Relaxed point defects in Y3AlN (Pm-3m)

Each is one defect in a periodic cell, named by the atoms that it adds and removes. Nearby atoms may have rearranged, and its site needn't be the most stable one. Unless it was free, the lattice is the bulk crystal's, which may come from another functional.

One interstitial Cl atom (Al16ClN16Y48), relaxed in r2SCAN with the lattice free:
81
Lattice="-9.5662 -9.5662 0 0 -9.5662 -9.5683 19.1325 -19.1325 -19.1365" pbc="T T T"
Y 9.575 -35.699 -26.26
Y 16.582 -28.692 -26.26
Al 9.575 -33.47 -23.923
Al 14.353 -28.692 -23.923
N 7.167 -31.1 -21.559
Y 9.575 -31.104 -21.569
Y 7.163 -28.692 -21.569
Y 11.987 -28.692 -21.569
Y 9.575 -26.28 -21.569
N 11.983 -26.284 -21.559
N 2.399 -31.083 -21.528
Y 4.785 -31.092 -21.536
Y 14.365 -26.293 -21.536
Y 11.974 -23.902 -21.536
Y 16.742 -23.916 -21.536
Al 9.575 -28.692 -19.679
Y 7.165 -26.282 -19.169
Y 11.985 -26.282 -19.169
Al 14.358 -23.909 -19.159
Y 16.731 -21.536 -19.169
Al 4.781 -28.692 -19.143
Al 9.575 -23.898 -19.143
Y 11.964 -21.515 -19.142
Al 9.575 -19.126 -19.124
N 2.397 -26.304 -16.753
Y 4.784 -26.276 -16.755
N 7.173 -26.29 -16.768
Y 2.424 -23.917 -16.755
Y 7.159 -23.901 -16.755
Y 4.8 -21.542 -16.755
N 7.187 -21.514 -16.753
N 11.963 -21.514 -16.753
Y 0.009 -26.298 -16.745
Y 9.575 -21.52 -16.745
Y 7.181 -19.126 -16.745
Y 11.969 -19.126 -16.745
Al 0.009 -23.914 -14.355
Al 4.792 -23.909 -14.362
Y -2.375 -21.51 -14.352
Y 2.392 -21.51 -14.352
Y 7.175 -21.526 -14.364
Al 4.797 -19.126 -14.355
Al 9.575 -19.126 -14.382
Y 2.392 -16.742 -14.352
Y 7.175 -16.726 -14.364
Y 11.975 -16.726 -14.364
Al 0.009 -19.126 -14.169
Y -4.768 -21.525 -11.968
N -2.382 -21.516 -11.959
N -2.382 -16.735 -11.959
N 2.399 -16.735 -11.959
Y 4.785 -16.726 -11.968
N 7.167 -16.718 -11.99
Y 2.408 -14.35 -11.968
Y 7.176 -14.336 -11.968
Y -2.388 -19.126 -11.949
Y 2.406 -19.126 -11.949
Y 0.009 -16.729 -11.949
Y 9.575 -11.957 -11.949
Al -4.763 -19.126 -9.575
Y -2.38 -16.737 -9.574
Y 2.398 -16.737 -9.574
Al 0.009 -14.354 -9.575
Al 4.792 -14.343 -9.591
Y 2.419 -11.97 -9.601
Y 7.186 -11.949 -9.574
Cl 0.009 -9.56 -7.735
N -7.155 -16.724 -7.2
Y -4.767 -16.71 -7.187
N -2.38 -16.738 -7.184
Y -2.407 -14.351 -7.187
Y -7.142 -14.335 -7.187
Y -4.782 -11.975 -7.187
N -2.394 -11.962 -7.2
N 2.411 -11.962 -7.2
Y 0.009 -12.119 -7.124
Y 2.568 -9.56 -7.124
Al -4.774 -14.343 -4.793
Y -7.158 -11.96 -4.795
Y -2.375 -7.176 -4.784
N -7.15 -11.968 -2.422
